Relaxed surfaces of Zn11C10N20OHF (Imm2)

Miller indices refer to the conventional cell with roughly a = 36.4 Å, b = 3.3 Å, c = 9.3 Å. A slab's termination, or an adsorbate's site, needn't be the most stable one. Unless it was free, the lattice is the bulk crystal's, which may come from another functional.

A (100) slab (10 C, 1 F, 1 H, 20 N, 1 O and 11 Zn atoms), relaxed in r2SCAN+rVV10 with the first 20 atoms held:
44
Lattice="3.3251 0 0 0 9.2914 0 0 0 30.5071" pbc="T T F"
Zn 0 2.217 11.913
N 1.663 3.316 11.91
C 1.663 4.54 11.918
N 1.663 5.763 11.926
N 0 1.109 13.564
Zn 1.663 6.856 13.59
N 0 7.954 13.593
C 0 9.177 13.576
Zn 0 2.208 15.227
N 1.663 3.305 15.228
C 1.663 4.528 15.239
N 1.663 5.752 15.248
N 0 1.106 16.885
Zn 1.663 6.853 16.907
N 0 7.951 16.905
C 0 9.174 16.894
Zn 0 2.21 18.543
N 1.663 3.308 18.54
C 1.663 4.531 18.558
N 1.663 5.754 18.569
O 0 7.76 6.72
H 0 8.765 6.785
F 0 0.909 7.185
Zn 1.663 7.118 7.262
Zn 0 2.182 8.541
N 1.663 3.291 8.508
C 1.663 4.51 8.556
N 1.663 5.734 8.619
N 0 7.958 10.175
C 0 9.188 10.227
N 0 1.114 10.264
Zn 1.663 6.861 10.283
N 0 1.103 20.191
Zn 1.663 6.848 20.215
C 0 9.176 20.233
N 0 7.948 20.302
Zn 0 2.143 21.945
N 1.663 3.254 21.908
C 1.663 4.471 21.892
N 1.663 5.697 21.865
Zn 1.663 6.993 23.297
N 0 0.922 23.417
C 0 9.041 23.584
N 0 7.785 23.782

A (100) slab (10 C, 1 F, 1 H, 20 N, 1 O and 11 Zn atoms), relaxed in r2SCAN+rVV10:
44
Lattice="3.3251 0 0 0 9.2914 0 0 0 30.4957" pbc="T T F"
N 0 7.777 6.749
C 0 9.036 6.925
N 0 0.92 7.072
Zn 1.663 6.994 7.247
Zn 0 2.152 8.534
N 1.663 3.264 8.571
C 1.663 4.48 8.63
N 1.663 5.705 8.688
N 0 7.972 10.223
N 0 1.129 10.298
Zn 1.663 6.872 10.323
C 0 9.202 10.274
Zn 0 2.272 11.922
N 1.663 3.371 11.916
C 1.663 4.589 11.973
N 1.663 5.814 12.003
N 0 1.215 13.604
Zn 1.663 7.015 13.552
N 0 8.061 13.604
C 0 9.29 13.605
Zn 0 2.385 15.248
O 1.663 3.325 15.248
H 1.663 4.294 15.248
F 1.663 6.018 15.248
N 0 1.215 16.892
Zn 1.663 7.015 16.944
N 0 8.061 16.892
C 0 9.29 16.89
C 1.663 4.589 18.522
N 1.663 5.814 18.493
Zn 0 2.272 18.574
N 1.663 3.371 18.58
N 0 1.129 20.197
Zn 1.663 6.872 20.173
C 0 9.202 20.222
N 0 7.972 20.273
N 1.663 5.705 21.808
N 1.663 3.264 21.924
C 1.663 4.48 21.866
Zn 0 2.152 21.962
Zn 1.663 6.994 23.249
N 0 0.92 23.424
C 0 9.036 23.571
N 0 7.777 23.747

A (110) slab (40 C, 4 F, 4 H, 80 N, 4 O and 44 Zn atoms), relaxed in r2SCAN+rVV10 with the first 64 atoms held:
176
Lattice="9.2914 0 0 -4.6457 18.2689 0 0 0 27.0372" pbc="T T F"
Zn -2.438 9.744 11.186
N 3.308 11.371 11.334
C 4.531 11.388 11.336
N 5.754 11.4 11.337
Zn -2.429 13.044 11.487
N -3.516 14.715 11.64
N 3.331 14.666 11.635
C 4.552 14.701 11.639
Zn -2.335 16.276 11.782
F -3.337 17.966 11.937
O 3.263 17.966 11.937
H 4.232 17.966 11.937
Zn 2.31 1.388 12.091
N 1.13 2.949 12.234
C -0.094 2.962 12.235
N 7.977 2.998 12.239
Zn 2.217 4.62 12.387
N -1.338 6.293 12.54
C -0.115 6.276 12.538
N 1.109 6.264 12.537
Zn 2.208 7.92 12.688
N -1.341 9.591 12.841
C -0.117 9.58 12.84
N 1.106 9.572 12.839
Zn 2.21 11.223 12.99
N -1.33 12.895 13.143
C -0.105 12.887 13.142
N 1.117 12.88 13.142
Zn 2.238 14.526 13.292
N -1.29 16.196 13.445
C -0.062 16.185 13.444
N 1.155 16.177 13.443
Zn 2.325 17.815 13.593
N 3.355 1.165 13.741
C 4.583 1.176 13.742
N 5.8 1.184 13.742
Zn 6.884 2.835 13.893
N 3.316 4.466 14.042
C 4.54 4.474 14.043
N 5.763 4.482 14.044
Zn 6.856 6.138 14.195
N 3.305 7.77 14.344
C 4.528 7.781 14.345
N 5.752 7.79 14.346
Zn 6.853 9.441 14.497
N 3.308 11.068 14.646
C 4.531 11.086 14.647
N 5.754 11.097 14.648
Zn -2.429 12.741 14.798
N 3.331 14.363 14.947
C 4.552 14.399 14.95
N -3.516 14.412 14.951
Zn -2.335 15.973 15.094
F -3.337 17.664 15.248
O 3.263 17.664 15.248
H 4.232 17.664 15.248
Zn 2.31 1.085 15.403
N 1.13 2.646 15.545
C -0.094 2.66 15.547
N 7.977 2.695 15.55
Zn 2.217 4.318 15.698
C -0.115 5.973 15.849
N 1.109 5.961 15.848
N -1.338 5.99 15.851
N 5.824 2.264 6.965
C 4.604 1.969 7.087
N 3.462 1.637 7.184
N 5.768 5.6 7.203
C 4.529 5.377 7.365
Zn 6.597 3.96 7.537
N 3.379 5.109 7.493
N 5.824 8.813 7.508
C 4.574 8.652 7.67
N 3.412 8.451 7.801
N 5.811 12.074 7.811
Zn 6.627 7.16 7.946
C 4.559 11.936 7.978
N -3.504 15.355 8.014
Zn 6.924 1.29 8.141
N 3.393 11.773 8.115
Zn 6.64 10.405 8.173
C 4.538 15.214 8.234
Zn -2.665 13.673 8.434
N 3.383 15.04 8.414
Zn 2.38 1.935 8.73
O 3.266 18.128 8.697
H 8.861 0.061 8.753
F 1.219 0.313 8.75
N 7.918 3.188 8.794
C -0.135 3.303 8.817
Zn -2.666 16.837 8.776
N 1.067 3.394 8.861
Zn 2.229 5.079 9.03
N -1.35 6.624 9.233
C -0.124 6.654 9.198
N 1.091 6.666 9.179
Zn 2.239 8.307 9.317
N 1.102 9.916 9.478
N -1.336 10.032 9.517
C -0.111 9.97 9.488
Zn 2.247 11.537 9.644
N 1.079 13.152 9.785
C -0.13 13.259 9.78
N -1.352 13.387 9.802
Zn 2.259 14.732 9.954
N 5.845 1.414 10.14
N 1.08 16.365 10.058
C -0.122 16.513 10.063
N -1.335 16.69 10.103
C 4.618 1.492 10.291
N 3.412 1.593 10.415
Zn 2.29 17.861 10.38
N 5.753 4.744 10.589
Zn 6.865 3.108 10.663
N 3.304 4.789 10.697
C 4.522 4.76 10.653
Zn 6.839 6.422 10.948
N 5.75 8.086 10.88
N 3.303 8.075 11.011
C 4.521 8.081 10.961
Zn 2.218 7.628 16.03
N -1.316 9.261 16.104
C -0.097 9.277 16.141
N 1.133 9.285 16.197
Zn 2.24 10.96 16.336
N -1.297 12.45 16.35
C -0.082 12.544 16.383
N 1.145 12.605 16.431
N -1.217 15.686 16.643
Zn 2.235 14.253 16.67
C -0.01 15.843 16.693
N 1.209 15.955 16.785
Zn 2.344 17.632 16.948
N 3.426 0.746 16.954
C 4.639 0.885 17.01
N 5.854 0.987 17.095
N 3.43 4.082 17.267
Zn 7.02 2.537 17.395
C 4.652 4.143 17.358
N 5.867 4.194 17.469
N 3.412 7.435 17.607
Zn 6.962 5.85 17.653
C 4.635 7.481 17.664
N 5.853 7.516 17.729
Zn 6.947 9.19 17.903
N 3.407 10.863 17.956
C 4.63 10.863 18.016
F -3.459 17.104 17.987
N 5.854 10.854 18.069
Zn -2.353 12.531 18.162
N -3.572 14.117 18.258
C 4.517 14.265 18.297
N 3.293 14.395 18.335
H 4.28 17.255 18.37
N 8.457 2.278 18.603
Zn -2.024 15.377 18.558
O 3.323 17.386 18.558
Zn 2.437 0.166 18.692
C 0.317 2.07 18.808
Zn 2.191 3.714 18.776
N -0.995 5.658 19.001
N 1.556 1.921 19.052
C 0.178 5.535 19.126
Zn 2.118 7.244 19.082
N -1.001 13.535 19.147
N 1.439 5.442 19.272
N -1.05 9.099 19.301
Zn 1.977 10.804 19.326
Zn 2.424 15.872 19.304
C 0.126 9 19.434
C 0.011 12.9 19.478
N -1.282 16.934 19.545
N 1.386 8.944 19.585
N 0.986 12.275 19.828
C -0.134 16.629 19.93
N 0.931 16.249 20.34
